Relaxed point defects in Cd2TeO5 (C2/c)

Each is one defect in a periodic cell, named by the atoms that it adds and removes. Nearby atoms may have rearranged, and its site needn't be the most stable one. Unless it was free, the lattice is the bulk crystal's, which may come from another functional.

One O vacancy (Cd20O49Te10, charge +2), loosely relaxed in r2SCAN:
79
Lattice="-5.5335 7.9958 0.0055 8.4535 0 6.975 8.1469 2.6653 -6.9916" pbc="T T T"
Te 8.082 2.694 -6.939
O 3.823 9.54 -6.104
Cd 5.772 5.247 -5.984
O 7.372 3.476 -5.144
Cd 3.672 7.873 -4.669
O 5.383 1.735 -4.336
O 5.544 6.627 -4.243
O 5.555 9.21 -3.714
Te 6.743 2.631 -3.473
Te 1.337 5.453 -3.545
Te 6.867 7.849 -3.511
O 2.708 4.135 -3.346
O 8.165 6.481 -3.331
O 2.813 9.759 -3.21
O 2.655 6.73 -2.881
O 6.486 4.297 -2.789
O 8.119 9.073 -2.74
Cd 10.294 2.765 -2.294
Cd 4.505 5.475 -2.309
Cd -1.12 8.052 -2.189
O 6.116 1.779 -1.802
O 0.674 4.804 -1.822
O 6.174 7.253 -1.756
O 11.847 4.667 -1.721
Cd 13.369 2.707 -1.242
Cd 2.304 2.828 -1.217
Cd 7.806 5.449 -1.19
Cd 2.329 8.136 -1.152
O 4.277 3.792 -0.841
O 9.751 6.525 -0.826
O 4.257 9.178 -0.786
O -1.425 6.461 -0.654
O 9.756 3.962 -0.308
O -1.133 3.869 -0.236
O 4.186 6.605 -0.174
O 4.192 1.255 -0.108
Te 11.047 5.357 -0.052
O 9.745 9.295 -0.097
Te 5.52 2.596 -0.027
Te 0.02 5.333 -0.04
Te 5.506 7.946 -0.017
O 6.852 3.938 0.127
O 12.374 6.71 0.104
O 1.177 6.785 0.122
O 1.188 1.427 0.153
O 6.799 9.317 0.171
O 1.443 4.191 0.603
O 6.844 1.425 0.712
O 6.792 6.738 0.744
O 12.281 4.156 0.809
Cd 8.696 2.582 1.138
Cd 8.67 7.881 1.193
Cd 3.309 5.188 1.264
Cd -2.323 7.809 1.26
O 4.837 3.279 1.696
O 10.361 6.075 1.656
O 4.797 8.614 1.719
O -0.576 5.825 1.763
Cd 1.052 2.634 2.13
Cd 11.738 2.487 2.2
Cd 0.958 7.799 2.234
Cd 6.519 5.142 2.298
O 8.532 4.216 2.686
O 2.804 1.429 2.847
O 2.865 6.787 2.805
O 8.455 1.4 3.324
O 2.995 4.032 3.341
O 8.503 6.848 3.308
Te 4.236 2.622 3.471
Te 4.175 8.002 3.509
O 5.421 1.172 3.565
O 5.475 6.629 3.651
O 5.61 3.799 4.148
O 11.042 1.238 4.182
Cd 7.521 2.795 4.705
Cd 1.946 5.482 4.692
O 3.564 7.358 5.294
Cd 5.17 5.43 5.671
O 7.053 1.176 6.253

One Cd vacancy (Cd19O50Te10, charge -2), loosely relaxed in r2SCAN:
79
Lattice="-5.5335 7.9958 0.0055 8.4535 0 6.975 8.1469 2.6653 -6.9916" pbc="T T T"
O 3.946 9.443 -6.25
Cd 6.14 5.134 -5.626
O 7.495 3.213 -5.228
Cd 3.661 7.826 -4.751
O 5.535 6.796 -4.227
O -0.096 9.505 -4.247
O 5.661 4.058 -3.562
O 5.545 9.372 -3.64
Te 6.842 2.585 -3.492
Te 6.849 8.001 -3.503
O 2.48 3.854 -3.385
O 2.438 9.076 -3.423
O 8.127 6.653 -3.327
O 8.134 9.234 -2.758
O 2.652 6.386 -2.671
O 8.143 3.589 -2.57
Cd 10.185 2.888 -2.288
Cd 4.594 5.455 -2.208
Cd 9.958 8.04 -2.24
Cd -1.006 8.121 -2.224
O 6.124 1.901 -1.756
O 0.525 4.657 -1.828
O 11.865 4.718 -1.697
O 6.151 7.344 -1.737
Cd 7.811 5.438 -1.404
Cd 2.293 8.115 -1.274
Cd 2.198 2.829 -1.205
Cd 13.363 2.844 -1.241
O 4.173 3.758 -0.814
O -1.374 6.466 -0.776
O 4.182 9.152 -0.784
O 9.695 6.385 -0.717
O 10.019 3.83 -0.091
O -1.284 3.927 -0.109
O 4.288 6.575 -0.07
O 9.796 9.205 -0.142
O 4.333 1.214 -0.043
O 1.297 1.27 0.018
Te 5.526 2.663 -0.024
O 6.718 4.129 0.034
Te -0.026 5.332 -0.015
Te 11.138 5.34 0.021
Te 5.514 8.015 0.003
Te 11.068 10.604 -0.006
O 1.157 6.811 0.074
O 12.251 6.836 0.065
O 6.742 9.451 0.092
O 1.349 4.199 0.614
O 6.899 1.578 0.759
O 12.54 4.287 0.811
O 6.86 6.893 0.772
Cd 8.82 2.526 1.23
Cd 3.171 5.171 1.307
Cd 8.797 7.839 1.27
Cd -2.484 8.051 1.296
O 4.854 3.369 1.709
O -0.654 6.002 1.744
O 4.878 8.723 1.748
O 10.493 6.014 1.77
Cd 12.049 2.577 2.194
Cd 6.476 5.189 2.193
Cd 0.897 7.876 2.191
O 8.439 4.251 2.587
O 2.859 6.943 2.649
O 2.911 1.573 2.876
O 8.548 1.477 3.397
O 8.56 6.776 3.364
Te 4.264 2.714 3.498
O 3.175 4.244 3.481
Te 9.752 5.319 3.47
Te 4.2 8.013 3.493
O 5.548 1.318 3.605
O 5.446 6.602 3.556
O 5.674 3.858 4.178
O 11.072 1.133 4.286
Cd 7.464 2.774 4.783
O 3.487 7.255 5.187
Cd 5.186 5.469 5.663
O 7.127 1.136 6.273

One Cd vacancy (Cd19O50Te10, charge -1, atomic moments summing to 0.9 μB), relaxed in r2SCAN:
79
Lattice="-5.5335 7.9958 0.0055 8.4535 0 6.975 8.1469 2.6653 -6.9916" pbc="T T T"
O 3.943 9.448 -6.259
Cd 6.127 5.133 -5.63
O 7.485 3.219 -5.235
Cd 3.652 7.824 -4.752
O 5.553 6.815 -4.246
O -0.096 9.508 -4.24
O 5.541 9.388 -3.655
O 5.657 4.071 -3.567
Te 6.841 2.597 -3.491
Te 6.847 8.021 -3.503
O 2.48 3.847 -3.381
O 2.446 9.093 -3.428
O 8.141 6.686 -3.316
O 8.129 9.262 -2.762
O 2.652 6.386 -2.675
O 8.141 3.612 -2.581
Cd 10.164 2.873 -2.27
Cd 4.588 5.447 -2.2
Cd -0.996 8.13 -2.241
Cd 9.96 8.064 -2.235
O 6.133 1.906 -1.753
O 0.534 4.651 -1.817
O 6.146 7.357 -1.751
O 11.859 4.718 -1.702
Cd 7.812 5.445 -1.388
Cd 2.291 8.119 -1.288
Cd 2.202 2.819 -1.217
Cd 13.357 2.853 -1.205
O 4.167 3.753 -0.797
O -1.366 6.466 -0.781
O 4.176 9.149 -0.776
O 9.701 6.401 -0.719
O 4.334 1.204 -0.055
O 10.007 3.839 -0.093
O -1.286 3.931 -0.112
O 4.295 6.568 -0.081
O 9.785 9.219 -0.143
O 1.296 1.28 0.031
Te 5.527 2.655 -0.023
O 6.721 4.117 0.046
Te -0.025 5.331 -0.016
Te 11.133 5.343 0.021
Te 5.514 8.013 0.001
Te 11.06 10.614 -0.008
O 1.182 6.787 0.072
O 12.258 6.835 0.075
O 6.735 9.452 0.099
O 1.342 4.191 0.628
O 6.892 1.562 0.764
O 12.536 4.283 0.802
O 6.868 6.889 0.754
Cd 8.818 2.522 1.228
Cd 3.19 5.16 1.285
Cd 8.798 7.842 1.274
Cd -2.476 8.039 1.273
O 4.854 3.355 1.72
O -0.643 6.012 1.742
O 10.488 6.008 1.769
O 4.878 8.703 1.751
Cd 12.044 2.575 2.191
Cd 6.491 5.201 2.183
Cd 0.918 7.868 2.196
O 8.432 4.234 2.608
O 2.863 6.908 2.658
O 2.927 1.55 2.876
O 8.536 1.454 3.385
O 8.558 6.767 3.363
Te 4.265 2.711 3.504
O 3.151 4.22 3.473
Te 9.753 5.313 3.471
Te 4.198 7.999 3.492
O 5.557 1.325 3.616
O 5.447 6.586 3.569
O 5.658 3.855 4.192
O 11.065 1.119 4.289
Cd 7.483 2.786 4.763
O 3.482 7.256 5.19
Cd 5.176 5.484 5.682
O 7.13 1.154 6.264

One Te vacancy (Cd20O50Te9, charge -6), loosely relaxed in r2SCAN:
79
Lattice="-5.5335 7.9958 0.0055 8.4535 0 6.975 8.1469 2.6653 -6.9916" pbc="T T T"
Cd 5.866 5.168 -5.674
O 7.487 3.383 -5.195
Cd 3.571 8.034 -5.043
O 5.442 6.878 -4.232
O -0.124 9.607 -4.144
Te 6.909 2.71 -3.573
Te 6.848 8.007 -3.553
Te 1.309 5.33 -3.493
O 7.977 6.48 -3.523
O 2.429 9.122 -3.515
O 5.648 9.409 -3.487
O 2.479 3.853 -3.444
O 5.731 4.176 -3.419
O 2.723 6.449 -2.863
O 8.273 9 -2.743
O 8.291 3.629 -2.625
Cd 10.268 2.796 -2.161
Cd 4.584 5.533 -2.223
Cd -0.868 8.246 -2.187
Cd 10.265 8.084 -1.949
O 6.298 1.989 -1.71
O 11.693 4.567 -1.741
O 0.885 4.743 -1.684
O 6.262 7.266 -1.715
Cd 7.727 5.408 -1.459
Cd 2.287 2.82 -1.414
Cd 2.265 8.135 -1.444
O -1.173 6.374 -1.106
O 4.233 3.739 -0.878
O 9.646 6.158 -0.887
O 4.164 8.989 -0.871
Cd 8.527 10.337 -0.873
O 14.349 4.333 -0.659
O 4.436 1.186 -0.057
O 4.353 6.474 -0.096
O 1.207 1.756 -0.022
Te 5.558 2.689 -0.01
O 9.9 3.676 -0.035
O -1.056 3.962 -0.008
Te 11.023 5.204 0.009
Te 0.048 5.455 -0.021
O 12.128 6.695 -0.005
O 1.171 6.983 0.023
Te 5.514 7.97 -0.002
O 9.867 8.899 0.012
O 6.637 9.473 0.044
O 6.718 4.186 0.083
O -3.283 6.328 0.646
Cd 2.551 0.32 0.866
O 6.908 1.67 0.857
O 1.423 4.501 0.876
O 6.838 6.92 0.867
O 12.242 4.286 1.096
Cd 8.806 2.526 1.433
Cd 3.344 5.251 1.444
Cd 8.782 7.84 1.403
O 4.81 3.394 1.702
O 10.186 5.918 1.673
O -0.624 6.093 1.729
O 4.774 8.673 1.698
Cd 0.804 2.573 1.935
Cd 0.803 7.864 2.148
Cd 11.937 2.414 2.175
Cd 6.486 5.127 2.212
O 2.782 7.032 2.607
O 2.799 1.66 2.73
O 8.349 4.212 2.851
O 5.341 6.485 3.408
O 8.592 6.807 3.433
O 5.423 1.251 3.475
O 8.641 1.538 3.502
Te 4.223 2.653 3.541
O 3.095 4.18 3.51
Te 4.161 7.949 3.56
O 11.193 1.053 4.134
O 5.629 3.783 4.22
Cd 7.499 2.625 5.03
O 3.577 7.276 5.18
Cd 5.202 5.494 5.661

One Te vacancy (Cd20O50Te9, charge -5, atomic moments summing to 0.9 μB), loosely relaxed in r2SCAN:
79
Lattice="-5.5335 7.9958 0.0055 8.4535 0 6.975 8.1469 2.6653 -6.9916" pbc="T T T"
Cd 5.88 5.161 -5.649
O 7.46 3.398 -5.19
Cd 3.538 7.95 -4.977
O 5.418 6.888 -4.241
O -0.119 9.598 -4.149
Te 6.897 2.717 -3.563
Te 6.83 8.008 -3.557
Te 1.308 5.329 -3.494
O 7.956 6.485 -3.527
O 2.433 9.138 -3.499
O 5.639 9.426 -3.506
O 2.502 3.872 -3.42
O 5.702 4.171 -3.409
O 2.679 6.443 -2.775
O 8.269 9.009 -2.785
O 8.282 3.654 -2.628
Cd 10.254 2.808 -2.157
Cd 4.564 5.514 -2.196
Cd -0.876 8.233 -2.207
Cd 10.265 8.114 -1.983
O 6.281 1.996 -1.714
O 11.76 4.559 -1.718
O 0.768 4.688 -1.718
O 6.248 7.287 -1.729
Cd 2.268 2.799 -1.399
Cd 7.748 5.432 -1.435
Cd 2.245 8.17 -1.407
O -1.225 6.405 -1.044
Cd 8.405 10.336 -0.962
O 9.684 6.192 -0.88
O 4.158 9.006 -0.853
O 4.203 3.73 -0.838
O 14.557 4.253 -0.645
O 4.453 1.168 -0.057
O 4.36 6.474 -0.089
O 1.267 1.697 0.035
Te 5.557 2.687 -0.007
O 9.9 3.718 -0.034
O -1.121 3.972 -0.004
Te 11.051 5.219 0.005
Te 0.021 5.44 -0.017
O 12.192 6.688 -0.008
O 1.172 6.941 0.022
Te 5.513 7.973 -0.004
O 9.805 8.959 -0.046
O 6.618 9.492 0.043
O 6.711 4.185 0.075
O -3.482 6.407 0.636
O 6.913 1.653 0.839
O 6.867 6.929 0.826
O 1.387 4.466 0.866
Cd 2.67 0.323 0.955
O 12.297 4.255 1.032
Cd 8.826 2.49 1.394
Cd 3.323 5.226 1.421
Cd 8.801 7.859 1.389
O 4.822 3.374 1.717
O 10.302 5.972 1.706
O -0.688 6.102 1.706
O 4.791 8.665 1.702
Cd 0.803 2.544 1.97
Cd 0.818 7.853 2.146
Cd 11.946 2.426 2.194
Cd 6.506 5.146 2.184
O 2.791 7.005 2.612
O 2.801 1.652 2.774
O 8.391 4.217 2.762
O 5.37 6.489 3.398
O 8.568 6.786 3.409
O 5.433 1.235 3.493
O 8.636 1.522 3.485
Te 4.242 2.651 3.544
O 3.116 4.175 3.514
Te 4.173 7.943 3.549
O 11.188 1.062 4.137
O 5.651 3.774 4.231
Cd 7.532 2.711 4.963
O 3.608 7.26 5.175
Cd 5.19 5.501 5.64

One interstitial O atom (Cd20O51Te10, charge -2), loosely relaxed in r2SCAN:
81
Lattice="-5.5335 7.9958 0.0055 8.4535 0 6.975 8.1469 2.6653 -6.9916" pbc="T T T"
O 3.962 9.52 -6.249
Cd 5.846 5.162 -5.768
O 7.561 3.342 -5.217
Cd 3.592 7.869 -4.739
O 5.517 6.831 -4.298
O 0.013 9.502 -4.281
O 5.588 4.054 -3.658
O 5.605 9.387 -3.685
Te 6.847 2.655 -3.5
Te 6.841 7.968 -3.466
O 2.565 3.987 -3.382
O 8.082 6.549 -3.391
O 2.596 9.275 -3.366
O 2.592 6.556 -2.877
O 8.151 3.809 -2.71
O 8.144 9.128 -2.68
Cd 4.527 5.469 -2.369
Cd 10.085 2.77 -2.29
Cd -1.059 8.085 -2.191
O 6.153 1.945 -1.78
O 6.158 7.342 -1.793
O 11.782 4.62 -1.736
O 0.668 4.693 -1.747
Cd 2.307 2.796 -1.284
Cd 7.839 5.484 -1.257
Cd 2.361 8.122 -1.26
Cd 13.308 2.726 -1.174
O 9.839 6.504 -0.863
O 4.231 3.81 -0.79
O 4.27 9.163 -0.783
O -1.307 6.474 -0.624
O 4.129 6.62 -0.51
O 9.773 3.953 -0.199
O 4.238 1.259 -0.135
O -1.168 3.891 -0.093
O 9.833 9.263 -0.097
Te 5.53 2.638 -0.016
Te 0.059 5.318 0.036
Te 11.058 5.311 -0.033
O 1.214 1.462 0.105
O 6.827 3.978 0.105
O 1.292 6.733 0.118
Te 5.469 7.88 0.094
O 12.36 6.675 0.197
O 6.828 9.245 0.204
O 7.027 6.683 0.488
O 6.832 1.433 0.718
O 1.429 4.172 0.731
O 12.347 4.125 0.759
Cd 8.693 2.579 1.186
Cd 3.305 5.303 1.168
Cd 8.721 7.872 1.181
Cd -2.241 7.819 1.261
O 4.887 3.289 1.736
O 10.294 5.98 1.666
O 4.756 9.054 1.696
O -0.539 5.962 1.807
O 4.962 6.774 1.767
Cd 1.037 2.553 2.239
Cd 12.022 2.485 2.262
Cd 1.01 7.864 2.29
Cd 6.522 5.318 2.369
O 2.899 1.455 2.763
O 8.388 4.15 2.766
O 2.77 6.74 2.909
O 8.431 6.724 3.348
O 8.455 1.312 3.376
O 2.969 4.013 3.365
Te 4.273 7.931 3.372
Te 4.239 2.647 3.487
Te 9.721 5.346 3.457
O 5.479 1.236 3.622
O 11.104 1.209 4.136
O 5.554 6.646 4.076
O 5.561 3.807 4.261
Cd 7.461 2.731 4.725
Cd 1.995 5.532 4.721
O 3.492 7.43 5.245
Cd 5.2 5.439 5.864
O 7.03 1.175 6.312
Te 8.452 0.025 6.96

One interstitial O atom (Cd20O51Te10, charge -1, atomic moments summing to 0.9 μB), loosely relaxed in r2SCAN:
81
Lattice="-5.5335 7.9958 0.0055 8.4535 0 6.975 8.1469 2.6653 -6.9916" pbc="T T T"
O 3.952 9.503 -6.241
Cd 5.858 5.161 -5.773
O 7.53 3.332 -5.23
Cd 3.607 7.865 -4.726
O 5.515 6.808 -4.287
O -0.003 9.496 -4.262
O 5.563 9.373 -3.685
O 5.592 4.06 -3.647
Te 6.844 2.659 -3.498
Te 1.304 5.347 -3.498
Te 6.819 7.972 -3.486
O 2.595 3.982 -3.353
O 8.085 6.576 -3.365
O 2.577 9.265 -3.359
O 2.619 6.544 -2.795
O 8.163 3.821 -2.73
O 8.104 9.14 -2.692
Cd 10.095 2.789 -2.283
Cd 4.536 5.463 -2.316
Cd -1.028 8.125 -2.243
O 6.165 1.972 -1.77
O 6.11 7.327 -1.798
O 11.77 4.645 -1.736
O 0.658 4.684 -1.748
Cd 2.304 2.8 -1.26
Cd 13.334 2.775 -1.198
Cd 7.851 5.479 -1.246
Cd 2.336 8.151 -1.231
O 4.223 3.83 -0.761
O 9.815 6.513 -0.812
O 4.269 9.186 -0.761
O -1.33 6.499 -0.693
O 4.141 6.657 -0.351
O 4.256 1.255 -0.153
O 9.79 3.961 -0.172
O -1.238 3.922 -0.131
O 9.829 9.274 -0.146
Te 0.013 0.018 -0.007
Te 5.532 2.645 -0.011
Te 0.011 5.325 0.011
Te 11.076 5.327 -0.018
Te 5.527 7.928 0.048
O 1.245 1.437 0.131
O 6.82 4.006 0.121
O 1.269 6.721 0.126
O 12.365 6.699 0.168
O 6.819 9.326 0.181
O 7.037 6.764 0.511
O 6.858 1.45 0.711
O 1.339 4.146 0.738
O 12.369 4.134 0.754
Cd 8.76 2.535 1.189
Cd 3.201 5.2 1.24
Cd -2.269 7.839 1.244
Cd 8.791 7.88 1.202
O 4.875 3.253 1.735
O 10.368 6 1.708
O 4.809 8.862 1.714
O -0.6 5.977 1.776
O 4.908 6.475 1.753
Cd 1 2.524 2.268
Cd 12.023 2.498 2.267
Cd 6.595 5.202 2.254
Cd 0.951 7.864 2.255
O 8.456 4.135 2.749
O 2.892 1.457 2.774
O 2.735 6.798 2.93
O 8.465 6.717 3.34
O 8.478 1.376 3.361
O 2.961 4.023 3.365
Te 4.219 7.962 3.427
Te 4.234 2.647 3.488
O 5.484 1.245 3.633
O 5.579 6.669 3.869
O 11.079 1.216 4.158
O 5.557 3.83 4.229
Cd 7.465 2.78 4.718
Cd 1.938 5.509 4.713
O 3.595 7.394 5.262
Cd 5.202 5.454 5.795
O 7.092 1.18 6.268

One interstitial Cd atom (Cd21O50Te10, charge +2), loosely relaxed in r2SCAN:
81
Lattice="-5.5335 7.9958 0.0055 8.4535 0 6.975 8.1469 2.6653 -6.9916" pbc="T T T"
O 3.957 9.606 -6.192
Cd 5.838 5.222 -5.757
O 7.617 3.433 -5.236
Cd 3.61 7.869 -4.741
Cd 8.929 5.203 -4.417
O 0.094 9.517 -4.288
O 5.544 6.848 -4.25
O 2.623 4.003 -3.56
O 5.634 4.065 -3.618
O 5.531 9.427 -3.59
Te 6.905 2.675 -3.506
Te 1.323 5.394 -3.509
Te 6.791 8.031 -3.43
O 2.656 9.313 -3.371
O 8.115 6.715 -3.187
O 2.693 6.517 -2.787
O 8.172 3.863 -2.674
O 8.058 9.24 -2.688
Cd 10.001 8.206 -2.251
Cd 10.042 2.771 -2.169
Cd 4.528 5.379 -2.205
Cd -0.804 8.125 -2.093
Cd 1.958 2.65 -1.986
O 11.632 4.677 -1.812
O 6.29 1.918 -1.736
O 0.841 4.694 -1.684
O 6.095 7.314 -1.731
Cd 2.336 8.087 -1.251
Cd 13.253 2.822 -1.194
Cd 7.816 5.546 -1.177
O 4.226 3.538 -0.896
O -1.341 6.416 -0.752
O 9.758 6.525 -0.776
O 4.196 9.098 -0.753
O 1.163 1.517 -0.194
O -1.145 3.849 -0.138
O 9.82 3.949 -0.107
O 4.296 6.467 -0.103
O 9.872 9.244 -0.123
Te 5.692 2.627 -0.01
Te 0.02 5.304 0.027
Te 11.063 5.363 -0.02
Te 5.494 7.944 0.022
O 4.498 1.12 0.079
O 6.794 4.116 0.107
O 12.348 6.743 0.135
O 1.219 6.761 0.147
O 6.722 9.373 0.199
Cd 2.807 2.686 0.609
O 12.416 4.176 0.666
O 7.031 1.558 0.804
O 6.872 6.831 0.756
O 1.306 4.258 1.025
Cd 8.784 7.863 1.214
Cd 8.916 2.562 1.326
Cd -2.235 7.687 1.338
Cd 3.165 5.528 1.488
O 4.876 3.349 1.707
O 10.369 6.059 1.711
O 4.647 8.565 1.691
O -0.68 5.98 1.778
Cd 12.185 2.516 2.181
Cd 6.562 5.177 2.227
Cd 0.755 7.917 2.164
O 2.876 1.607 2.607
O 8.439 4.186 2.814
O 2.602 7.065 2.941
O 2.967 4.131 3.361
O 5.128 6.332 3.379
O 8.502 6.764 3.398
Te 4.218 2.728 3.504
Te 4.215 7.941 3.489
O 5.453 1.314 3.616
O 8.837 1.602 3.617
O 5.81 8.9 4.031
O 5.543 3.852 4.266
Cd 7.328 2.728 4.772
O 3.698 7.308 5.28
Cd 5.16 5.49 5.724
O 7.043 1.108 6.256
Te 8.454 0.026 6.957

One interstitial Te atom (Cd20O50Te11, charge +6), loosely relaxed in r2SCAN:
81
Lattice="-5.5335 7.9958 0.0055 8.4535 0 6.975 8.1469 2.6653 -6.9916" pbc="T T T"
O 3.842 9.604 -6.103
Cd 5.723 5.306 -5.801
O 7.55 3.459 -5.258
Cd 3.586 7.871 -4.635
Cd 8.653 5.235 -4.424
O 0.135 9.463 -4.299
O 5.562 6.844 -4.226
O 5.543 3.999 -3.585
O 2.739 4.102 -3.557
O 5.52 9.435 -3.643
Te 6.869 2.664 -3.5
Te 6.795 8.053 -3.407
O 2.654 9.355 -3.251
O 8.171 6.79 -3.141
O 2.639 6.581 -2.783
O 8.038 9.319 -2.72
O 8.081 3.881 -2.642
Cd 4.521 5.433 -2.264
Cd -0.863 8.032 -2.293
Cd 9.976 2.748 -2.168
Cd 9.94 8.198 -2.243
Cd 1.937 2.711 -2.117
O 11.513 4.66 -1.872
O 6.097 1.835 -1.716
O 0.79 4.715 -1.733
O 6.112 7.365 -1.738
Cd 2.367 8.065 -1.205
Cd 13.313 2.792 -1.122
Cd 7.847 5.539 -1.122
O 3.878 3.382 -0.759
O -1.327 6.408 -0.751
O 9.764 6.591 -0.72
O 4.194 9.129 -0.695
O 4.302 6.439 -0.216
O 9.757 9.335 -0.213
O 1.492 1.614 -0.129
O 9.74 4.018 -0.113
Te 5.714 2.574 -0.017
Te 16.559 2.668 -0.012
O -0.832 3.724 0.04
Te 0.057 5.336 -0.026
Te 11.054 5.374 -0.043
O 12.439 6.684 0.028
Te 5.496 7.92 0.019
O 6.57 4.17 0.078
O 4.256 1.188 0.241
O 1.34 6.661 0.236
O 6.718 9.336 0.269
O 12.408 4.134 0.571
Te 2.877 2.563 0.701
O 6.864 6.774 0.712
O 6.955 1.508 0.853
O 1.76 4.05 1
Cd 8.769 7.865 1.136
Cd 8.993 2.476 1.282
Cd -2.245 7.434 1.272
Cd 3.31 5.656 1.526
O 4.576 3.299 1.607
O 10.508 6.108 1.702
O 4.529 8.39 1.664
O -0.563 5.908 1.778
Cd 12.239 2.548 2.183
Cd 6.688 5.259 2.302
Cd 0.801 7.848 2.309
O 2.68 1.744 2.41
O 8.551 4.141 2.742
O 2.634 7.002 3.109
O 8.463 6.696 3.252
Te 9.823 5.414 3.395
O 5.295 1.295 3.547
O 3.079 4.221 3.471
O 5.211 6.374 3.485
Te 4.242 7.965 3.52
O 8.827 1.6 3.569
Te 4.228 2.79 3.611
O 5.83 8.985 3.931
O 5.678 3.864 4.152
Cd 7.447 2.831 4.752
O 3.869 7.474 5.396
Cd 5.099 5.496 5.635
O 7.201 1.214 6.208

One interstitial Te atom (Cd20O50Te11, charge +4), loosely relaxed in r2SCAN:
81
Lattice="-5.5335 7.9958 0.0055 8.4535 0 6.975 8.1469 2.6653 -6.9916" pbc="T T T"
O 3.886 9.435 -6.217
Cd 5.807 5.148 -5.822
O 7.505 3.274 -5.322
Cd 9.067 5.118 -4.776
Cd 3.679 7.804 -4.606
O -0.003 9.431 -4.294
O 5.595 6.755 -4.244
O 5.58 4.003 -3.752
Te 6.851 2.636 -3.596
O 5.486 9.333 -3.626
Te 1.408 5.295 -3.486
Te 6.827 8.004 -3.529
O 2.483 3.78 -3.431
O 8.186 6.694 -3.408
O 0.271 6.833 -3.408
O 2.519 9.203 -3.374
O 8.197 3.798 -2.874
O 8.085 9.244 -2.82
O 2.807 6.374 -2.742
Cd 4.691 5.35 -2.32
Cd 10.039 2.721 -2.233
Cd -0.888 8.341 -2.222
O 6.182 2.051 -1.785
O 0.636 4.64 -1.759
O 11.683 4.655 -1.787
O 6.171 7.217 -1.725
Cd 8.053 5.485 -1.483
Cd 2.164 2.728 -1.362
Cd 2.087 8.072 -1.402
Cd 13.331 2.871 -1.331
O 4.104 3.726 -0.867
O -1.379 6.475 -0.88
O 4.078 8.856 -0.905
O 9.843 6.51 -0.75
O 9.829 9.233 -0.268
O 9.734 3.884 -0.198
O -1.375 3.96 -0.212
O 6.6 4.298 -0.162
O 4.336 1.141 -0.088
Te 5.435 2.637 -0.076
Te 5.545 8.085 -0.09
Te 11.059 5.243 -0.002
Te -0.071 5.303 -0.011
O 6.735 9.462 -0.015
O 1.294 1.331 0.083
O 1.225 6.705 0.108
O 4.716 6.276 0.322
O 12.361 6.562 0.352
O 6.876 1.71 0.718
O 12.353 4.029 0.676
O 1.185 4.103 0.741
O 7.049 6.958 0.736
Cd 8.796 2.621 1.342
Cd 2.896 5.288 1.32
Cd 9.069 7.845 1.255
Cd -2.404 7.878 1.284
Te 6.136 5.393 1.411
O 4.846 3.446 1.648
O 4.811 8.741 1.616
O 10.345 5.926 1.731
O -0.765 6.044 1.673
Cd 0.797 7.965 2.123
Cd 12.083 2.454 2.205
O 2.903 1.557 2.704
O 8.338 4.358 2.723
O 2.703 7.013 2.72
O 5.295 6.54 3.068
O 2.925 4.142 3.316
O 8.622 1.577 3.391
Te 4.157 8.046 3.401
Te 4.157 2.742 3.489
O 5.527 1.44 3.558
O 11.15 1.031 4.124
Cd 6.936 5.508 4.107
O 5.396 3.907 4.409
Cd 7.312 2.687 4.718
Cd 1.857 5.528 4.661
O 3.704 7.274 5.168
Cd 4.966 5.428 6.103
O 7.124 1.131 6.206
Te 2.927 7.963 6.915

One interstitial Te atom (Cd20O50Te11, charge +5, atomic moments summing to 0.9 μB), loosely relaxed in r2SCAN:
81
Lattice="-5.5335 7.9958 0.0055 8.4535 0 6.975 8.1469 2.6653 -6.9916" pbc="T T T"
O 3.894 9.601 -6.122
Cd 5.771 5.278 -5.794
O 7.562 3.443 -5.246
Cd 3.596 7.853 -4.7
Cd 8.713 5.211 -4.372
O 5.561 6.84 -4.228
O 0.094 9.453 -4.246
O 5.584 4.013 -3.606
O 2.732 4.066 -3.561
Te 1.38 5.401 -3.555
O 5.535 9.449 -3.641
Te 6.883 2.651 -3.5
Te 6.788 8.047 -3.403
O 2.665 9.332 -3.314
O 8.139 6.765 -3.112
O 2.685 6.566 -2.808
O 8.05 9.299 -2.718
O 8.105 3.859 -2.632
Cd 4.548 5.428 -2.253
Cd 9.987 2.726 -2.156
Cd -0.805 8.084 -2.233
Cd 9.963 8.209 -2.229
Cd 1.897 2.693 -2.113
O 11.508 4.677 -1.898
O 6.229 1.848 -1.689
O 0.898 4.719 -1.688
O 6.068 7.376 -1.733
Cd 13.298 2.806 -1.154
Cd 2.365 8.043 -1.221
Cd 7.835 5.546 -1.116
O 4.181 3.51 -0.864
O -1.288 6.432 -0.747
O 9.759 6.576 -0.735
O 4.164 9.131 -0.672
O 4.295 6.464 -0.162
O 9.791 9.296 -0.156
O 1.339 1.555 -0.107
O -1.001 3.798 -0.105
O 9.777 3.991 -0.113
Te 11.056 5.372 -0.05
Te 5.747 2.63 -0.014
Te 16.578 2.659 -0.006
Te 0.075 5.306 -0.001
Te 5.489 7.944 0.038
O 4.259 1.231 0.142
O 12.407 6.708 0.054
O 6.774 4.125 0.185
O 1.294 6.714 0.227
O 6.716 9.364 0.234
Te 2.83 2.601 0.589
O 12.426 4.152 0.563
O 6.867 6.807 0.727
O 6.924 1.512 0.89
O 1.513 4.142 1.022
Cd 8.78 7.858 1.177
Cd 8.939 2.501 1.289
Cd -2.209 7.487 1.272
Cd 3.269 5.617 1.528
O 4.613 3.33 1.594
O 10.46 6.081 1.698
O 4.616 8.489 1.712
O -0.595 5.891 1.782
Cd 12.23 2.546 2.162
O 2.709 1.75 2.336
Cd 6.696 5.266 2.31
Cd 0.772 7.839 2.281
O 8.537 4.13 2.809
O 2.617 7.021 3.06
O 8.479 6.694 3.31
O 2.993 4.184 3.403
O 5.158 6.336 3.427
O 5.276 1.293 3.53
Te 4.196 2.788 3.548
Te 4.228 7.944 3.53
O 8.808 1.578 3.6
O 5.802 8.93 4.049
O 5.616 3.86 4.157
Cd 7.374 2.78 4.744
O 3.8 7.374 5.365
Cd 5.174 5.492 5.669
O 7.158 1.163 6.216
